Relaxed structures from a DFT study of one Ir atom on free-standing monolayer 1H-MoSe2 with a vacancy of one Mo and three of its Se neighbours (cut from the upper face)

They can include metastable forms and reference structures, such as a clean host or a free molecule. Learned potentials proposed many of the starting structures, and made any amorphous part.

A slab (IrMo26Se51, net moment 1 μB), relaxed in r2SCAN+rVV10:
78
Lattice="14.8664 8.5831 0 -14.8664 8.5831 0 0 0 17" pbc="T T F"
Se -9.953 7.636 6.808
Se 9.91 7.636 6.808
Se -13.328 7.74 6.778
Se 13.284 7.74 6.778
Se -3.295 13.342 6.796
Se -0.022 13.341 6.768
Se 3.252 13.342 6.796
Se -3.24 1.883 6.864
Se 3.196 1.883 6.864
Se -1.615 4.623 6.943
Se 1.572 4.624 6.942
Se -4.951 4.738 6.88
Se 4.908 4.738 6.88
Se -6.625 7.609 6.875
Se -3.3 7.578 6.903
Se -0.022 7.552 6.928
Se 3.257 7.578 6.903
Se 6.582 7.609 6.875
Se -8.305 10.472 6.867
Se -4.964 10.464 6.868
Se -1.655 10.463 6.884
Se 1.612 10.463 6.884
Se 4.921 10.464 6.869
Se 8.262 10.472 6.867
Se -6.633 13.33 6.854
Se 6.589 13.33 6.854
Ir -0.021 0.327 8.218
Mo -11.64 8.515 8.435
Mo 11.597 8.516 8.435
Mo -1.64 14.373 8.37
Mo 1.596 14.373 8.371
Mo -6.626 5.694 8.524
Mo 6.583 5.694 8.524
Mo -8.314 8.559 8.511
Mo -4.971 8.559 8.535
Mo 4.927 8.56 8.535
Mo 8.271 8.558 8.511
Mo -9.968 11.409 8.527
Mo -6.627 11.422 8.513
Mo 6.584 11.422 8.513
Mo 9.924 11.409 8.527
Mo -3.305 11.456 8.508
Mo -0.022 11.48 8.519
Mo 3.262 11.456 8.509
Mo -4.938 14.311 8.469
Mo 4.894 14.311 8.47
Mo -1.582 2.704 8.599
Mo 1.538 2.706 8.599
Mo -0.021 5.632 8.597
Mo -3.308 5.656 8.559
Mo 3.265 5.657 8.559
Mo -1.664 8.557 8.56
Mo 1.621 8.557 8.56
Se -10.029 7.597 10.145
Se 9.985 7.597 10.145
Se -6.588 13.345 10.149
Se 6.544 13.345 10.149
Se -3.24 13.444 10.105
Se 3.197 13.444 10.105
Se -0.022 13.562 10.096
Se -0.022 1.632 10.23
Se -1.679 4.646 10.231
Se 1.636 4.647 10.232
Se -4.979 4.723 10.194
Se 4.936 4.723 10.194
Se -6.652 7.609 10.175
Se -3.326 7.594 10.202
Se -0.022 7.59 10.225
Se 3.283 7.594 10.202
Se 6.609 7.609 10.175
Se -11.628 10.363 10.178
Se 11.584 10.364 10.178
Se -8.292 10.465 10.169
Se -4.96 10.495 10.171
Se -1.663 10.518 10.184
Se 1.62 10.518 10.184
Se 4.917 10.495 10.171
Se 8.249 10.465 10.169

A slab (IrMo26Se51, net moment 3 μB), relaxed in r2SCAN+rVV10:
78
Lattice="14.8664 8.5831 0 -14.8664 8.5831 0 0 0 17" pbc="T T F"
Se -13.246 7.711 6.758
Se -9.914 7.651 6.822
Se 9.912 7.652 6.822
Se 13.243 7.712 6.757
Se -3.3 13.322 6.796
Se -0.001 13.325 6.77
Se 3.298 13.322 6.796
Se -3.236 1.919 6.853
Se 3.234 1.92 6.854
Se -1.611 4.695 6.921
Se 1.609 4.695 6.921
Se -4.937 4.75 6.903
Se 4.936 4.751 6.903
Se -6.598 7.619 6.896
Se -3.284 7.601 6.927
Se 3.283 7.602 6.927
Se 6.596 7.619 6.896
Se -8.271 10.484 6.883
Se -4.946 10.467 6.894
Se -1.634 10.468 6.91
Se 1.631 10.468 6.91
Se 4.944 10.468 6.895
Se 8.27 10.484 6.884
Se -6.618 13.339 6.871
Se 6.616 13.338 6.871
Se -0.001 7.581 6.95
Mo -11.631 8.546 8.415
Mo 11.63 8.545 8.415
Mo -1.655 14.398 8.367
Mo 1.653 14.398 8.368
Mo -6.609 5.707 8.546
Mo 6.607 5.707 8.546
Mo -8.283 8.57 8.529
Mo 8.281 8.57 8.53
Mo -9.935 11.408 8.54
Mo -6.606 11.435 8.536
Mo 6.604 11.435 8.537
Mo 9.934 11.408 8.54
Mo -3.284 11.46 8.529
Mo -0.001 11.495 8.54
Mo 3.282 11.461 8.529
Mo -4.917 14.315 8.479
Mo 4.915 14.314 8.479
Ir -0.001 16.624 8.494
Mo -1.637 2.778 8.57
Mo 1.635 2.778 8.57
Mo -0.001 5.646 8.599
Mo -3.282 5.678 8.571
Mo 3.28 5.678 8.571
Mo -4.952 8.567 8.564
Mo -1.647 8.571 8.588
Mo 1.645 8.572 8.588
Mo 4.95 8.567 8.565
Se -0.001 1.437 9.913
Se -10.026 7.616 10.14
Se 10.023 7.615 10.141
Se -3.22 13.456 10.113
Se 3.219 13.457 10.113
Se -0.001 13.622 10.086
Se -1.657 4.649 10.238
Se 1.655 4.649 10.238
Se -4.957 4.726 10.205
Se 4.955 4.726 10.205
Se -6.636 7.617 10.203
Se -3.306 7.601 10.231
Se -0.001 7.593 10.243
Se 3.304 7.602 10.231
Se 6.634 7.617 10.204
Se -11.61 10.36 10.192
Se 11.609 10.359 10.192
Se -8.269 10.473 10.192
Se -4.94 10.505 10.197
Se -1.641 10.535 10.21
Se 1.638 10.535 10.21
Se 4.938 10.506 10.197
Se 8.267 10.473 10.193
Se -6.562 13.361 10.169
Se 6.561 13.361 10.169

A slab (IrMo26Se51, net moment 1 μB), relaxed in r2SCAN+rVV10:
78
Lattice="14.8664 8.5831 0 -14.8664 8.5831 0 0 0 17" pbc="T T F"
Se 0.391 12.919 6.515
Se 13.011 8.174 6.701
Se 3.605 13.176 6.827
Se -13.036 7.727 6.918
Se 3.278 1.995 7.039
Se -9.766 7.645 6.985
Se 9.726 7.679 7.025
Se -3.399 13.41 6.971
Ir -0.235 15.105 7.01
Se -3.406 2.054 7.087
Se -1.64 4.738 7.114
Se 1.613 4.735 7.124
Se -8.156 4.752 7.114
Se -4.951 4.813 7.148
Se 4.927 4.784 7.135
Se 8.17 4.771 7.083
Se -6.549 7.65 7.121
Se -3.286 7.629 7.132
Se 1.741 10.358 7.066
Se 5.024 10.411 7.123
Se -8.259 10.511 7.107
Se -4.952 10.511 7.096
Se -1.654 10.461 7.052
Se -0.002 7.578 7.157
Se 3.303 7.59 7.156
Se 6.56 7.626 7.156
Se 8.244 10.512 7.152
Mo 1.898 14.169 8.211
Mo -2.016 14.714 8.494
Mo -11.433 8.587 8.572
Mo 11.425 8.576 8.577
Mo 0.052 11.436 8.603
Mo -1.682 2.826 8.744
Mo -9.884 5.73 8.656
Mo 9.835 5.758 8.689
Mo -8.228 8.589 8.747
Mo 3.358 11.436 8.692
Mo -3.273 11.53 8.685
Mo 1.638 2.825 8.758
Mo -4.997 2.914 8.809
Mo 4.934 2.862 8.759
Mo -0.018 5.649 8.802
Mo -3.288 5.729 8.799
Mo 3.276 5.697 8.805
Mo 6.573 5.719 8.8
Mo -6.577 5.762 8.804
Mo 1.66 8.548 8.798
Mo -4.923 8.617 8.781
Mo -1.647 8.601 8.774
Mo 4.936 8.56 8.827
Mo 8.212 8.597 8.803
Mo 6.609 11.443 8.8
Mo -6.609 11.47 8.755
Se -0.016 1.242 9.515
Se -0.036 13.68 9.855
Se 3.206 13.456 10.225
Se -9.959 7.615 10.341
Se -1.595 10.612 10.337
Se -3.266 13.506 10.33
Se -1.671 4.648 10.442
Se 1.634 4.652 10.448
Se -8.299 4.812 10.407
Se 8.267 4.784 10.416
Se -0.018 7.606 10.444
Se 9.95 7.619 10.382
Se -6.591 7.683 10.444
Se -11.617 10.36 10.365
Se 11.576 10.365 10.368
Se -8.262 10.499 10.41
Se 4.923 10.516 10.443
Se -4.891 10.574 10.386
Se 1.636 10.565 10.351
Se 4.931 4.733 10.453
Se -4.947 4.803 10.479
Se 3.275 7.605 10.485
Se 6.594 7.618 10.481
Se -3.279 7.662 10.451
Se 8.244 10.508 10.478

A slab (IrMo26Se51, net moment 3 μB), relaxed in r2SCAN+rVV10:
78
Lattice="14.8664 8.5831 0 -14.8664 8.5831 0 0 0 17" pbc="T T F"
Se -9.934 7.664 6.815
Se 9.932 7.664 6.815
Se -13.305 7.769 6.808
Se 13.303 7.769 6.809
Se -3.272 13.361 6.802
Se -0.001 13.351 6.764
Se 3.27 13.361 6.802
Se -3.221 1.924 6.86
Se 3.219 1.924 6.859
Se -1.598 4.655 6.941
Se 1.596 4.655 6.941
Se -8.263 4.774 6.86
Se -4.936 4.765 6.883
Se 4.934 4.765 6.883
Se 8.261 4.774 6.86
Se -6.606 7.634 6.877
Se -3.282 7.601 6.904
Se -0.001 7.576 6.928
Se 3.28 7.601 6.904
Se 6.604 7.634 6.877
Se -8.282 10.498 6.87
Se -4.945 10.486 6.87
Se -1.635 10.481 6.887
Se 1.633 10.481 6.887
Se 4.943 10.486 6.87
Se 8.281 10.498 6.87
Ir 0 0.352 8.232
Mo -11.611 8.573 8.439
Mo 11.609 8.574 8.44
Mo -1.606 14.37 8.381
Mo 1.604 14.371 8.381
Mo -4.924 2.853 8.532
Mo 4.923 2.853 8.531
Mo -6.61 5.721 8.527
Mo 6.608 5.721 8.527
Mo -9.959 5.753 8.477
Mo 9.957 5.753 8.477
Mo -8.291 8.583 8.515
Mo -4.951 8.583 8.538
Mo 4.949 8.583 8.538
Mo 8.289 8.583 8.515
Mo -6.604 11.447 8.517
Mo 6.602 11.447 8.517
Mo -3.288 11.475 8.512
Mo -0.001 11.5 8.524
Mo 3.286 11.474 8.512
Mo -1.567 2.74 8.604
Mo 1.565 2.74 8.603
Mo -3.29 5.683 8.561
Mo -0.001 5.658 8.596
Mo 3.288 5.683 8.561
Mo -1.644 8.576 8.561
Mo 1.642 8.576 8.561
Se -10.005 7.63 10.146
Se 10.003 7.63 10.146
Se -3.216 13.452 10.11
Se 3.215 13.452 10.11
Se -0.001 13.566 10.115
Se -0.001 1.667 10.236
Se -4.963 4.75 10.196
Se -1.66 4.677 10.234
Se 1.658 4.677 10.233
Se 4.961 4.75 10.196
Se -6.631 7.634 10.179
Se -3.306 7.617 10.205
Se -0.001 7.611 10.227
Se 3.304 7.617 10.205
Se 6.629 7.634 10.179
Se -11.605 10.402 10.188
Se 11.603 10.402 10.188
Se -8.269 10.49 10.173
Se -4.941 10.515 10.176
Se -1.644 10.534 10.184
Se 1.642 10.534 10.184
Se 4.939 10.515 10.176
Se 8.267 10.49 10.173
Se -6.563 13.371 10.154
Se 6.561 13.371 10.154

A slab (IrMo26Se51, net moment 1 μB), relaxed in r2SCAN+rVV10:
78
Lattice="14.8664 8.5831 0 -14.8664 8.5831 0 0 0 17" pbc="T T F"
Se -0.001 1.894 6.719
Se -13.228 7.637 6.719
Se 13.226 7.637 6.718
Se -3.304 1.908 6.844
Se 3.303 1.908 6.845
Se -0.001 13.352 6.845
Se -1.668 4.769 6.878
Se 1.667 4.77 6.877
Se -9.904 7.643 6.878
Se 9.902 7.643 6.878
Se -3.297 13.338 6.877
Se 3.296 13.339 6.878
Se -8.243 4.759 6.959
Se -4.949 4.752 6.972
Se 4.948 4.752 6.972
Se 8.242 4.759 6.959
Se -6.604 7.627 6.981
Se -3.304 7.635 6.981
Se 0 7.649 6.959
Se 3.303 7.635 6.981
Se 6.603 7.628 6.981
Se -8.278 10.494 6.972
Se -4.961 10.488 6.98
Se -1.641 10.505 6.972
Se 1.64 10.506 6.972
Se 4.959 10.489 6.981
Se 8.277 10.494 6.972
Ir -0.002 0.001 8.216
Mo -1.566 2.792 8.431
Mo 1.564 2.792 8.43
Mo -11.667 8.543 8.431
Mo 11.666 8.544 8.43
Mo -1.636 14.416 8.43
Mo 1.634 14.416 8.431
Mo -4.894 2.826 8.606
Mo 4.892 2.826 8.606
Mo -9.95 5.745 8.553
Mo -6.603 5.712 8.63
Mo -3.283 5.693 8.607
Mo 0 5.678 8.553
Mo 3.282 5.693 8.607
Mo 6.602 5.712 8.63
Mo 9.949 5.745 8.553
Mo -8.296 8.58 8.607
Mo -4.956 8.583 8.642
Mo -1.646 8.593 8.629
Mo 1.645 8.593 8.63
Mo 4.955 8.584 8.642
Mo 8.295 8.58 8.607
Mo -6.62 11.445 8.629
Mo 6.618 11.445 8.63
Mo -3.289 11.477 8.607
Mo -0.001 11.516 8.606
Mo 3.288 11.478 8.607
Se -3.058 1.766 10.165
Se 3.056 1.766 10.165
Se -1.589 4.624 10.185
Se 1.589 4.624 10.185
Se -10.068 7.648 10.185
Se 10.067 7.648 10.184
Se -3.21 13.479 10.184
Se 3.209 13.479 10.185
Se -0.001 13.637 10.164
Se -4.921 4.73 10.273
Se 4.92 4.73 10.273
Se -8.304 4.794 10.255
Se 8.303 4.794 10.255
Se -6.638 7.628 10.282
Se -3.288 7.605 10.281
Se -0.001 7.579 10.255
Se 3.287 7.605 10.282
Se 6.637 7.628 10.282
Se -8.311 10.48 10.273
Se -4.943 10.517 10.281
Se -1.636 10.541 10.272
Se 1.635 10.541 10.273
Se 4.941 10.518 10.282
Se 8.31 10.48 10.273
